Relaxed point defects in NiPt2P6 (Pbca)

Each is one defect in a periodic cell, named by the atoms that it adds and removes. Nearby atoms may have rearranged, and its site needn't be the most stable one. Unless it was free, the lattice is the bulk crystal's, which may come from another functional.

One P vacancy (Ni32P191Pt64, charge +1), relaxed in r2SCAN:
287
Lattice="0 0 11.3389 0 -11.2965 5.6695 33.8048 0 0" pbc="T T T"
Ni 1.425 -0.137 0.984
P 33.06 -0.679 1.057
P 21.687 -0.618 1.135
P 27.446 -0.614 1.144
Pt 7.005 -0.005 1.067
P 4.78 -0.621 1.682
P 10.528 -0.618 1.695
P 0.77 -3.528 1.777
Pt 21.044 -2.82 1.763
Pt 26.8 -2.819 1.766
Ni 32.431 -2.823 1.787
P 16.123 -0.689 1.772
Ni 18.282 -0.009 1.781
P 18.808 -2.169 2.42
P 24.557 -2.205 2.385
P 30.325 -2.211 2.379
P 14.999 -3.48 3.249
P 1.912 -0.658 3.217
P 1.907 -6.32 3.281
P 7.644 -6.271 3.286
P 13.413 -6.254 3.295
P 3.493 -3.428 3.294
P 9.253 -3.445 3.286
P 7.646 -0.62 3.281
P 13.413 -0.605 3.294
P 33.03 -7.767 3.912
Pt 4.138 -5.653 3.903
Pt 9.881 -5.652 3.909
Ni 15.525 -5.64 3.889
P 17.683 -4.96 3.897
Ni 1.378 -2.812 3.876
Pt 7.013 -2.827 3.907
Pt 12.764 -2.829 3.905
P 33.031 -2.116 3.905
Pt 4.136 -0.004 3.889
Pt 9.882 -0.002 3.906
P 21.687 -7.856 3.972
P 27.441 -7.853 3.98
P 23.278 -5.029 3.974
P 29.03 -5.026 3.979
P 21.686 -2.207 3.973
P 27.44 -2.205 3.979
P 4.755 -7.857 4.537
P 10.523 -7.855 4.533
P 6.371 -5.031 4.532
P 12.119 -5.031 4.532
P 4.781 -2.2 4.527
P 10.528 -2.205 4.532
Ni 18.281 -8.46 4.617
Pt 23.921 -8.469 4.599
Pt 29.683 -8.468 4.608
P 16.119 -7.79 4.615
Pt 21.042 -5.651 4.596
Pt 26.8 -5.644 4.6
Ni 32.438 -5.623 4.627
P 0.782 -4.95 4.596
Ni 18.281 -2.812 4.617
Pt 23.921 -2.822 4.597
Pt 29.68 -2.824 4.602
P 16.119 -2.141 4.615
Pt 21.041 -0.003 4.596
P 20.395 -9.075 5.208
P 26.163 -9.085 5.223
P 18.809 -6.305 5.245
P 24.559 -6.261 5.217
P 30.325 -6.242 5.213
P 31.909 -3.471 5.249
P 20.394 -3.427 5.209
P 26.158 -3.437 5.22
P 18.81 -0.656 5.245
P 24.558 -0.613 5.218
P 30.326 -0.599 5.217
P 31.93 -9.114 5.264
P 3.465 -10.717 6.112
P 9.246 -10.685 6.12
P 14.996 -10.641 6.094
P 1.763 -7.867 6.126
P 7.637 -7.865 6.121
P 13.411 -7.871 6.129
P 3.465 -5.063 6.123
P 9.246 -5.036 6.124
P 14.996 -4.993 6.094
P 1.902 -2.158 6.076
P 7.649 -2.211 6.121
P 13.413 -2.222 6.13
Pt 12.763 -11.294 6.74
P 17.687 -9.156 6.724
Pt 4.076 -8.479 6.738
Pt 9.879 -8.475 6.742
Ni 15.525 -8.485 6.722
P 33.024 -6.315 6.744
Pt 7.004 -5.654 6.741
Ni 1.36 -5.636 6.708
Pt 12.762 -5.647 6.741
P 17.687 -3.507 6.723
Pt 4.131 -2.822 6.732
Pt 9.884 -2.825 6.742
Ni 15.525 -2.837 6.722
P 33.021 -0.682 6.732
Ni 1.365 -0.009 6.678
Pt 7.009 -0.001 6.736
P 23.279 -9.092 6.808
P 29.045 -9.087 6.813
P 21.687 -6.266 6.804
P 27.441 -6.263 6.812
P 23.28 -3.443 6.808
P 29.031 -3.437 6.811
P 21.686 -0.618 6.805
P 27.435 -0.617 6.812
P 4.778 -0.609 7.349
Pt 23.924 -11.295 7.432
Pt 29.692 -11.284 7.436
P 6.34 -9.088 7.357
P 12.118 -9.09 7.365
Pt 21.042 -8.467 7.432
Pt 26.801 -8.468 7.438
Ni 32.433 -8.427 7.445
P 4.761 -6.276 7.355
P 10.525 -6.268 7.366
P 16.122 -6.337 7.442
Ni 18.281 -5.658 7.45
Pt 23.924 -5.648 7.431
Pt 29.683 -5.639 7.442
P 0.772 -3.506 7.408
P 6.365 -3.442 7.363
P 12.12 -3.442 7.365
Pt 21.044 -2.82 7.433
Pt 26.796 -2.822 7.435
P 16.123 -0.689 7.442
P 10.529 -0.619 7.364
Ni 18.281 -0.009 7.45
Ni 32.434 -2.822 7.461
P 20.395 -10.691 8.043
P 20.395 -5.043 8.043
P 26.163 -10.674 8.057
P 31.954 -10.607 8.077
P 24.556 -7.854 8.055
P 30.314 -7.854 8.069
P 18.807 -7.817 8.089
P 26.163 -5.027 8.057
P 31.912 -4.974 8.101
P 18.808 -2.169 8.09
P 24.556 -2.204 8.054
P 30.319 -2.215 8.052
P 14.997 -9.128 8.919
P 1.904 -6.309 8.932
P 14.999 -3.48 8.918
P 1.886 -0.645 8.91
P 3.429 -9.083 8.951
P 9.242 -9.092 8.954
P 7.643 -6.271 8.953
P 13.412 -6.254 8.964
P 3.485 -3.432 8.956
P 9.253 -3.444 8.955
P 7.647 -0.621 8.95
P 13.413 -0.605 8.963
Ni 1.37 -2.814 9.546
Ni 15.525 -11.287 9.558
P 23.279 -10.678 9.644
P 29.038 -10.679 9.647
P 17.683 -10.608 9.567
Pt 6.998 -8.476 9.569
Pt 12.759 -8.476 9.574
Ni 1.367 -8.4 9.628
P 21.686 -7.856 9.641
P 33.056 -7.769 9.581
Pt 4.131 -5.655 9.566
Pt 9.882 -5.652 9.578
Ni 15.525 -5.64 9.559
P 17.684 -4.96 9.567
P 23.279 -5.029 9.643
Pt 7.012 -2.828 9.574
Pt 12.764 -2.829 9.575
P 21.686 -2.207 9.642
P 27.437 -2.203 9.648
P 33.029 -2.123 9.581
Pt 4.132 -0.006 9.559
Pt 9.883 -0.003 9.576
P 27.437 -7.852 9.652
P 29.034 -5.027 9.652
P 6.366 -10.678 10.191
P 12.12 -10.679 10.201
P 0.788 -10.572 10.187
P 4.754 -7.866 10.178
P 10.523 -7.856 10.201
P 6.37 -5.033 10.198
P 12.12 -5.031 10.202
P 4.774 -2.208 10.195
P 10.529 -2.205 10.201
Pt 26.799 -11.294 10.27
Ni 32.44 -11.273 10.292
Ni 18.281 -8.46 10.287
Pt 23.922 -8.471 10.268
Pt 29.678 -8.474 10.279
P 16.119 -7.79 10.284
Pt 21.042 -5.652 10.265
Pt 26.8 -5.644 10.271
Ni 32.435 -5.629 10.303
P 0.784 -4.947 10.262
Ni 18.281 -2.812 10.286
Pt 23.921 -2.822 10.267
Pt 29.675 -2.82 10.274
P 16.12 -2.141 10.284
Pt 21.042 -0.003 10.266
P 20.395 -9.076 10.878
P 26.16 -9.087 10.893
P 31.912 -9.127 10.912
P 18.81 -6.305 10.915
P 24.559 -6.261 10.887
P 30.323 -6.246 10.891
P 31.902 -3.465 10.929
P 20.394 -3.427 10.878
P 26.158 -3.435 10.89
P 18.81 -0.656 10.915
P 24.559 -0.612 10.888
P 30.325 -0.595 10.881
P 3.481 -10.701 11.778
P 9.249 -10.684 11.789
P 14.996 -10.641 11.763
P 7.642 -7.861 11.784
P 13.412 -7.871 11.799
P 1.887 -7.799 11.785
P 3.486 -5.059 11.795
P 9.249 -5.038 11.793
P 14.997 -4.992 11.763
P 1.921 -2.241 11.755
P 7.653 -2.213 11.789
P 13.413 -2.222 11.799
Pt 12.764 -11.294 12.41
P 17.687 -9.156 12.394
Pt 4.124 -8.474 12.396
Pt 9.881 -8.475 12.412
Ni 15.525 -8.485 12.391
P 33.021 -6.333 12.416
Ni 1.369 -5.659 12.391
Pt 7.011 -5.653 12.41
Pt 12.764 -5.648 12.41
P 17.688 -3.507 12.393
Pt 4.139 -2.836 12.406
Pt 9.886 -2.826 12.411
Ni 15.526 -2.836 12.391
P 23.278 -9.091 12.478
P 29.028 -9.087 12.484
P 21.687 -6.265 12.474
P 27.437 -6.263 12.483
P 23.28 -3.443 12.477
P 29.032 -3.437 12.482
P 6.363 -9.09 13.032
P 12.119 -9.09 13.034
P 4.779 -6.27 13.03
P 10.528 -6.269 13.036
P 6.375 -3.445 13.032
P 12.122 -3.442 13.035
Pt 23.922 -11.294 13.102
Pt 29.672 -11.29 13.107
P 0.76 -9.183 13.061
Pt 21.042 -8.467 13.101
Pt 26.797 -8.469 13.106
Ni 32.425 -8.482 13.126
P 16.123 -6.337 13.111
Ni 18.281 -5.657 13.119
Pt 23.923 -5.646 13.101
Pt 29.674 -5.639 13.112
P 20.394 -10.691 13.713
P 26.158 -10.676 13.727
P 24.555 -7.853 13.725
P 30.32 -7.864 13.724
P 20.394 -5.043 13.712
P 26.159 -5.025 13.726
P 31.899 -10.635 13.762
P 18.808 -7.817 13.759
P 31.907 -4.982 13.764
P 3.472 -9.075 14.629
P 9.245 -9.093 14.625
P 14.998 -9.128 14.588
Ni 15.525 -11.287 15.228
P 17.684 -10.607 15.236
Ni 1.358 -8.459 15.2
Pt 7 -8.476 15.245
Pt 12.76 -8.477 15.244
P 23.278 -10.677 15.314
P 29.03 -10.675 15.318
Pt 26.799 -11.292 15.94
P 6.367 -10.68 15.864
P 12.12 -10.679 15.871
P 0.788 -10.592 15.946
Ni 32.432 -11.272 15.959

One P vacancy (Ni32P191Pt64, charge -1), loosely relaxed in r2SCAN:
287
Lattice="0 0 11.3389 0 -11.2965 5.6695 33.8048 0 0" pbc="T T T"
Ni 1.431 -0.168 0.986
P 33.072 -0.668 1.059
P 21.691 -0.615 1.135
P 27.453 -0.612 1.139
Pt 7.006 -0.009 1.07
P 4.772 -0.624 1.686
P 10.523 -0.621 1.697
P 0.784 -3.526 1.782
Pt 21.044 -2.817 1.762
Pt 26.8 -2.816 1.761
Ni 32.437 -2.823 1.784
P 16.122 -0.69 1.772
Ni 18.282 -0.009 1.781
P 18.808 -2.168 2.42
P 24.561 -2.199 2.382
P 30.336 -2.206 2.373
P 14.997 -3.482 3.248
P 1.896 -0.647 3.208
P 1.906 -6.317 3.278
P 7.639 -6.273 3.288
P 13.408 -6.257 3.299
P 3.484 -3.429 3.288
P 9.247 -3.45 3.288
P 7.639 -0.621 3.285
P 13.409 -0.608 3.298
P 33.041 -7.763 3.901
Pt 9.88 -5.656 3.913
Pt 4.133 -5.649 3.904
Ni 15.524 -5.641 3.889
P 17.683 -4.959 3.898
Ni 1.379 -2.811 3.881
Pt 7.01 -2.829 3.907
Pt 12.764 -2.833 3.909
P 33.038 -2.112 3.893
Pt 4.13 -0.008 3.896
Pt 9.88 -0.007 3.911
P 21.689 -7.854 3.971
P 27.449 -7.848 3.975
P 23.281 -5.027 3.973
P 29.037 -5.022 3.975
P 21.689 -2.205 3.971
P 27.446 -2.198 3.973
P 4.745 -7.857 4.544
P 10.517 -7.861 4.536
P 6.365 -5.032 4.531
P 12.115 -5.035 4.536
P 4.771 -2.206 4.529
P 10.524 -2.212 4.534
Ni 18.281 -8.46 4.618
Pt 23.924 -8.467 4.597
Pt 29.688 -8.462 4.606
P 16.117 -7.791 4.615
Pt 21.042 -5.65 4.595
Pt 26.801 -5.64 4.595
Ni 32.436 -5.623 4.618
P 0.789 -4.962 4.617
Ni 18.281 -2.811 4.617
Pt 23.923 -2.82 4.594
Pt 29.682 -2.817 4.596
P 16.118 -2.142 4.614
Pt 21.042 -0.002 4.596
P 20.396 -9.073 5.207
P 26.169 -9.078 5.219
P 18.81 -6.304 5.246
P 24.564 -6.258 5.215
P 30.333 -6.237 5.211
P 31.916 -3.465 5.244
P 20.396 -3.425 5.207
P 26.164 -3.431 5.215
P 18.81 -0.655 5.246
P 24.562 -0.61 5.217
P 30.332 -0.594 5.214
P 31.945 -9.115 5.257
P 3.453 -10.722 6.119
P 9.241 -10.687 6.124
P 14.995 -10.642 6.093
P 7.628 -7.873 6.127
P 13.407 -7.873 6.133
P 3.468 -5.049 6.119
P 9.238 -5.04 6.126
P 14.994 -4.994 6.093
P 1.895 -2.159 6.08
P 7.64 -2.218 6.123
P 13.408 -2.224 6.133
P 1.738 -7.875 6.162
Pt 12.763 -11.295 6.745
P 17.686 -9.156 6.724
Pt 4.075 -8.485 6.741
Pt 9.876 -8.479 6.747
Ni 15.524 -8.487 6.721
P 33.045 -6.307 6.722
Pt 6.998 -5.661 6.739
Ni 1.378 -5.628 6.713
Pt 12.762 -5.648 6.745
P 17.687 -3.507 6.723
Pt 4.128 -2.825 6.737
Pt 9.881 -2.829 6.745
Ni 15.524 -2.838 6.721
P 33.025 -0.679 6.727
Ni 1.366 -0.011 6.693
Pt 7.002 -0.008 6.74
Pt 12.763 0.001 6.745
P 23.283 -9.086 6.807
P 29.058 -9.078 6.813
P 21.69 -6.263 6.804
P 27.447 -6.259 6.807
P 23.284 -3.439 6.806
P 29.038 -3.429 6.807
P 21.688 -0.616 6.804
P 27.441 -0.613 6.808
Pt 23.927 -11.29 7.429
Pt 29.693 -11.28 7.433
P 6.335 -9.104 7.363
P 12.113 -9.092 7.368
Pt 21.043 -8.465 7.431
Pt 26.805 -8.463 7.434
Ni 32.434 -8.424 7.435
P 4.748 -6.28 7.352
P 10.52 -6.271 7.368
P 16.121 -6.338 7.441
Ni 18.281 -5.657 7.45
Pt 23.926 -5.644 7.429
Pt 29.682 -5.633 7.438
P 0.776 -3.499 7.434
P 6.359 -3.452 7.365
P 12.115 -3.444 7.368
Pt 21.044 -2.818 7.431
Pt 26.798 -2.816 7.43
Ni 32.429 -2.813 7.448
P 16.122 -0.69 7.441
P 4.765 -0.617 7.36
P 10.522 -0.622 7.367
Ni 18.281 -0.009 7.45
P 20.396 -10.69 8.042
P 20.396 -5.042 8.041
P 30.326 -2.207 8.048
P 26.17 -10.672 8.052
P 31.953 -10.606 8.068
P 24.562 -7.85 8.053
P 18.807 -7.816 8.09
P 30.333 -7.842 8.067
P 26.167 -5.023 8.052
P 31.92 -4.971 8.088
P 18.808 -2.169 8.09
P 24.56 -2.2 8.052
P 3.415 -9.09 8.948
P 14.995 -9.129 8.918
P 1.899 -6.307 8.925
P 14.997 -3.482 8.917
P 1.883 -0.64 8.927
P 9.236 -9.099 8.958
P 7.635 -6.276 8.953
P 13.408 -6.257 8.968
P 9.245 -3.451 8.958
P 3.481 -3.435 8.957
P 7.638 -0.621 8.955
P 13.408 -0.608 8.968
Ni 15.524 -11.288 9.558
P 23.282 -10.676 9.643
P 29.043 -10.674 9.644
P 17.683 -10.607 9.567
Pt 6.994 -8.482 9.574
Pt 12.759 -8.482 9.579
Ni 1.362 -8.403 9.629
P 21.689 -7.854 9.641
P 27.444 -7.846 9.648
P 33.05 -7.763 9.557
Pt 4.131 -5.658 9.567
Pt 9.879 -5.657 9.581
Ni 15.524 -5.641 9.558
P 17.683 -4.959 9.567
P 23.281 -5.028 9.642
P 29.038 -5.022 9.649
Ni 1.377 -2.83 9.559
Pt 7.01 -2.831 9.575
Pt 12.763 -2.833 9.578
P 21.688 -2.205 9.641
P 27.443 -2.196 9.643
P 33.038 -2.124 9.565
Pt 4.131 -0.005 9.572
Pt 9.88 -0.007 9.58
P 6.357 -10.682 10.198
P 12.115 -10.683 10.205
P 0.79 -10.577 10.209
P 4.742 -7.872 10.178
P 10.517 -7.863 10.203
P 6.364 -5.036 10.198
P 12.114 -5.035 10.206
P 4.773 -2.212 10.197
P 10.523 -2.212 10.202
Pt 26.801 -11.29 10.266
Ni 32.438 -11.268 10.286
Ni 18.281 -8.46 10.287
Pt 23.924 -8.469 10.265
Pt 29.679 -8.469 10.276
P 16.117 -7.791 10.284
Pt 21.042 -5.65 10.264
Pt 26.798 -5.641 10.265
Ni 32.434 -5.628 10.289
P 0.788 -4.955 10.28
Ni 18.281 -2.811 10.286
Pt 23.923 -2.82 10.264
Pt 29.677 -2.815 10.268
P 16.118 -2.142 10.283
Pt 21.042 -0.001 10.266
P 20.396 -9.073 10.877
P 26.164 -9.081 10.888
P 31.915 -9.118 10.904
P 18.809 -6.304 10.915
P 24.561 -6.259 10.886
P 30.329 -6.242 10.885
P 31.913 -3.463 10.918
P 20.396 -3.425 10.876
P 26.164 -3.43 10.885
P 18.81 -0.655 10.915
P 24.564 -0.61 10.885
P 30.334 -0.591 10.878
P 1.927 -2.251 11.736
P 3.473 -10.703 11.785
P 9.241 -10.688 11.793
P 14.994 -10.642 11.762
P 7.633 -7.87 11.79
P 13.407 -7.874 11.803
P 1.885 -7.808 11.789
P 3.489 -5.063 11.793
P 9.244 -5.04 11.795
P 14.994 -4.994 11.762
P 7.646 -2.22 11.791
P 13.409 -2.224 11.802
P 17.686 -9.156 12.394
Pt 4.12 -8.479 12.402
Pt 9.877 -8.48 12.416
Ni 15.524 -8.487 12.391
P 33.022 -6.327 12.397
Ni 1.375 -5.664 12.396
Pt 7.01 -5.66 12.409
Pt 12.764 -5.649 12.415
P 17.687 -3.507 12.393
Pt 4.145 -2.847 12.404
Pt 9.885 -2.83 12.414
Ni 15.525 -2.838 12.39
P 23.281 -9.086 12.477
P 29.035 -9.08 12.482
P 21.689 -6.263 12.473
P 27.442 -6.26 12.477
P 23.283 -3.438 12.476
P 29.039 -3.43 12.477
P 6.354 -9.098 13.037
P 12.113 -9.093 13.038
P 4.774 -6.276 13.034
P 10.523 -6.272 13.038
P 6.373 -3.454 13.035
P 12.118 -3.445 13.039
Pt 23.923 -11.29 13.1
Pt 29.674 -11.284 13.104
P 0.764 -9.191 13.074
Pt 21.042 -8.465 13.101
Pt 26.797 -8.465 13.102
Ni 32.426 -8.476 13.111
P 16.121 -6.338 13.11
Ni 18.281 -5.657 13.12
Pt 23.923 -5.643 13.099
Pt 29.675 -5.635 13.106
P 20.395 -10.69 13.712
P 26.163 -10.672 13.724
P 30.331 -7.858 13.719
P 24.56 -7.848 13.723
P 20.395 -5.042 13.711
P 26.164 -5.023 13.721
P 31.909 -10.63 13.757
P 18.807 -7.816 13.76
P 31.915 -4.983 13.763
P 3.465 -9.078 14.636
P 9.238 -9.098 14.629
P 14.995 -9.129 14.587
Ni 15.524 -11.289 15.227
P 17.683 -10.607 15.236
Pt 6.997 -8.477 15.249
Pt 12.759 -8.481 15.248
Ni 1.368 -8.448 15.204
P 23.282 -10.675 15.313
P 29.038 -10.671 15.316
Pt 26.801 -11.286 15.937
P 6.36 -10.681 15.871
P 12.114 -10.683 15.875
Ni 32.436 -11.271 15.952
P 0.795 -10.59 15.99

One interstitial Ni atom (Ni33P192Pt64, charge +2), loosely relaxed in r2SCAN:
289
Lattice="0 0 11.3389 0 -11.2965 5.6695 33.8048 0 0" pbc="T T T"
Ni 1.429 -0.087 1.042
P 33.016 -0.869 1.093
P 21.677 -0.617 1.144
P 27.421 -0.618 1.146
Pt 7.02 -0.002 1.059
P 4.786 -0.621 1.681
P 10.536 -0.619 1.686
Ni 32.419 -2.883 1.802
Pt 21.035 -2.818 1.772
Pt 26.784 -2.822 1.771
P 16.123 -0.691 1.76
Ni 18.277 -0.009 1.788
Pt 23.911 0.001 1.773
Pt 29.659 0.001 1.774
P 18.802 -2.166 2.427
P 24.544 -2.205 2.394
P 30.298 -2.232 2.387
P 1.917 -6.298 3.237
P 15.001 -3.482 3.241
P 7.659 -6.268 3.272
P 13.417 -6.254 3.283
P 3.5 -3.428 3.282
P 9.26 -3.443 3.277
P 1.909 -0.666 3.251
P 7.655 -0.619 3.272
P 13.416 -0.606 3.283
Pt 4.148 -5.65 3.892
Pt 9.891 -5.65 3.9
Ni 15.527 -5.639 3.88
P 17.681 -4.956 3.908
Ni 1.381 -2.823 3.884
Pt 7.02 -2.823 3.896
Pt 12.769 -2.829 3.896
P 33.025 -2.149 3.933
Pt 4.142 -0.003 3.892
Pt 9.891 -0.001 3.898
P 21.677 -7.855 3.981
P 27.418 -7.855 3.985
P 23.268 -5.028 3.982
P 29.014 -5.031 3.984
P 21.677 -2.207 3.982
P 27.423 -2.206 3.985
P 4.794 -7.851 4.516
P 10.536 -7.852 4.523
P 6.386 -5.028 4.518
P 12.127 -5.03 4.523
P 4.789 -2.203 4.52
P 10.535 -2.203 4.522
Ni 18.277 -8.459 4.625
Pt 23.91 -8.468 4.609
Pt 29.652 -8.473 4.597
P 16.119 -7.786 4.602
Pt 21.034 -5.651 4.604
Pt 26.785 -5.647 4.607
Ni 32.429 -5.636 4.63
P 0.79 -4.957 4.601
Ni 18.276 -2.811 4.624
Pt 23.911 -2.823 4.607
Pt 29.662 -2.83 4.608
P 16.118 -2.137 4.601
Pt 21.033 -0.004 4.605
Pt 26.782 0 4.606
P 31.864 -9.133 5.05
P 20.388 -9.076 5.217
P 26.148 -9.088 5.233
P 24.546 -6.26 5.226
P 30.305 -6.245 5.223
P 20.387 -3.428 5.218
P 26.145 -3.439 5.228
P 24.545 -0.614 5.227
P 30.306 -0.605 5.218
P 18.804 -6.305 5.252
P 31.89 -3.489 5.265
P 18.803 -0.658 5.252
P 3.504 -10.7 6.105
P 9.26 -10.681 6.113
P 15.001 -10.639 6.085
P 7.66 -7.857 6.107
P 13.417 -7.868 6.118
P 1.957 -7.77 6.057
P 3.504 -5.038 6.116
P 9.26 -5.034 6.113
P 15 -4.989 6.085
P 1.913 -2.168 6.086
P 7.66 -2.208 6.109
P 13.417 -2.22 6.119
Ni 33.226 -10.107 6.353
Pt 12.77 -11.293 6.731
P 17.685 -9.159 6.736
Pt 4.155 -8.462 6.724
Pt 9.892 -8.472 6.734
Ni 15.528 -8.484 6.712
Ni 1.386 -5.644 6.711
Pt 7.022 -5.65 6.729
Pt 12.77 -5.645 6.732
P 17.685 -3.51 6.735
Pt 4.148 -2.821 6.727
Pt 9.892 -2.824 6.733
Ni 15.528 -2.836 6.713
P 33.029 -0.698 6.729
Ni 1.38 -0.018 6.712
Pt 7.021 -0.001 6.728
P 23.269 -9.093 6.818
P 29.036 -9.088 6.822
P 21.678 -6.265 6.813
P 27.422 -6.263 6.819
P 33.018 -6.298 6.767
P 23.269 -3.445 6.818
P 29.014 -3.437 6.815
P 21.677 -0.617 6.814
P 27.42 -0.617 6.817
P 4.792 -0.619 7.349
P 6.386 -9.092 7.353
P 12.127 -9.089 7.354
Pt 21.034 -8.465 7.439
Pt 26.791 -8.468 7.445
P 4.794 -6.262 7.353
P 10.537 -6.267 7.357
P 16.123 -6.339 7.429
Pt 23.913 -5.648 7.441
Pt 29.654 -5.634 7.447
P 0.784 -3.51 7.432
P 6.385 -3.442 7.352
P 12.127 -3.441 7.355
Pt 21.035 -2.818 7.441
Pt 26.784 -2.82 7.441
P 16.123 -0.691 7.43
P 10.536 -0.618 7.355
P 0.887 -9.06 7.462
Ni 18.277 -5.657 7.457
Ni 32.424 -2.836 7.459
Ni 18.277 -0.009 7.458
Ni 32.42 -8.326 7.594
P 20.388 -10.69 8.053
P 26.148 -10.675 8.063
P 31.872 -10.668 8.126
P 24.545 -7.854 8.064
P 18.802 -7.814 8.096
P 30.294 -7.842 8.078
P 20.388 -5.041 8.053
P 26.147 -5.025 8.066
P 31.888 -4.967 8.109
P 18.802 -2.166 8.096
P 24.544 -2.205 8.063
P 30.307 -2.218 8.053
P 9.262 -9.091 8.946
P 15.002 -9.13 8.91
P 1.915 -6.288 8.919
P 7.659 -6.269 8.941
P 15.002 -3.482 8.91
P 3.502 -3.429 8.95
P 9.261 -3.444 8.946
P 1.926 -0.681 8.905
P 7.659 -0.62 8.941
P 3.507 -9.075 8.953
P 13.417 -6.254 8.953
P 13.416 -0.606 8.953
Ni 15.527 -11.287 9.548
Ni 15.527 -5.638 9.549
Ni 1.384 -2.83 9.547
P 17.681 -10.605 9.577
Pt 7.021 -8.473 9.563
Pt 12.769 -8.477 9.564
Ni 1.371 -8.441 9.571
Pt 4.149 -5.65 9.563
Pt 9.891 -5.65 9.57
P 17.681 -4.956 9.578
Pt 7.021 -2.825 9.565
Pt 12.768 -2.829 9.565
P 33.029 -2.164 9.564
Pt 4.153 -0.008 9.556
Pt 9.892 -0.002 9.567
P 23.268 -10.677 9.654
P 29.013 -10.678 9.654
P 21.677 -7.855 9.65
P 27.418 -7.853 9.658
P 33.021 -7.734 9.661
P 23.269 -5.028 9.653
P 29.014 -5.028 9.653
P 21.676 -2.207 9.651
P 27.422 -2.206 9.655
P 6.381 -10.677 10.188
P 12.127 -10.678 10.191
P 4.789 -7.851 10.192
P 10.536 -7.852 10.193
P 6.386 -5.029 10.188
P 12.126 -5.03 10.192
P 4.791 -2.207 10.191
P 10.535 -2.204 10.192
Ni 32.414 -0.056 10.174
Ni 32.428 -11.288 10.302
P 0.784 -10.614 10.276
Ni 18.277 -8.459 10.294
Pt 23.91 -8.47 10.278
Pt 29.654 -8.472 10.284
P 16.119 -7.786 10.271
Pt 21.034 -5.651 10.273
Pt 26.784 -5.646 10.278
Ni 32.424 -5.621 10.317
P 0.785 -4.959 10.28
Ni 18.276 -2.811 10.294
Pt 23.909 -2.822 10.276
Pt 29.659 -2.829 10.276
P 16.118 -2.137 10.271
Pt 21.032 -0.003 10.274
Pt 26.778 0.001 10.274
P 20.388 -9.076 10.887
P 26.142 -9.089 10.899
P 31.886 -9.127 10.924
P 18.804 -6.306 10.921
P 24.546 -6.262 10.895
P 30.302 -6.246 10.892
P 31.887 -3.496 10.917
P 20.388 -3.427 10.888
P 26.143 -3.438 10.897
P 18.803 -0.658 10.922
P 24.542 -0.613 10.896
P 30.3 -0.611 10.878
P 1.914 -2.203 11.748
P 3.497 -10.698 11.786
P 9.259 -10.681 11.782
P 15.001 -10.638 11.754
P 7.659 -7.859 11.777
P 13.418 -7.868 11.788
P 1.909 -7.811 11.764
P 3.499 -5.051 11.787
P 9.259 -5.034 11.783
P 15 -4.99 11.755
P 7.658 -2.21 11.779
P 13.417 -2.22 11.788
Pt 12.771 -11.292 12.4
P 17.686 -9.159 12.405
Pt 4.141 -8.473 12.396
Pt 9.892 -8.472 12.403
Ni 15.528 -8.484 12.382
P 33.021 -6.327 12.408
Ni 1.382 -5.666 12.381
Pt 7.02 -5.652 12.399
Pt 12.769 -5.645 12.401
P 17.685 -3.51 12.405
Pt 4.145 -2.83 12.398
Pt 9.892 -2.825 12.403
Ni 15.528 -2.836 12.382
P 23.268 -9.092 12.487
P 29.006 -9.095 12.484
P 21.677 -6.264 12.483
P 27.419 -6.266 12.488
P 23.27 -3.444 12.486
P 29.011 -3.447 12.483
P 6.382 -9.092 13.02
P 12.127 -9.088 13.024
P 4.79 -6.269 13.023
P 10.536 -6.267 13.027
P 6.383 -3.444 13.022
P 12.126 -3.441 13.025
Pt 23.91 -11.295 13.11
Pt 29.658 -11.289 13.109
P 0.773 -9.168 13.084
Pt 21.034 -8.465 13.109
Pt 26.78 -8.469 13.111
Ni 32.425 -8.472 13.102
P 16.123 -6.339 13.098
Ni 18.277 -5.657 13.127
Pt 23.912 -5.647 13.11
Pt 29.657 -5.644 13.115
P 0.793 -3.545 13.112
P 20.388 -10.69 13.722
P 26.144 -10.675 13.732
P 31.897 -10.637 13.727
P 24.543 -7.853 13.734
P 30.3 -7.867 13.708
P 20.387 -5.041 13.722
P 26.146 -5.026 13.735
P 18.802 -7.813 13.766
P 31.89 -5.007 13.777
P 3.506 -9.079 14.617
P 9.262 -9.092 14.615
P 15.002 -9.13 14.579
Ni 15.527 -11.287 15.218
P 17.681 -10.604 15.247
Ni 1.392 -8.455 15.196
Pt 7.022 -8.473 15.231
Pt 12.768 -8.477 15.233
P 33.051 -7.743 15.185
P 23.267 -10.675 15.322
P 29.002 -10.685 15.319
P 6.386 -10.677 15.857
P 12.127 -10.679 15.861
P 0.799 -10.589 15.902
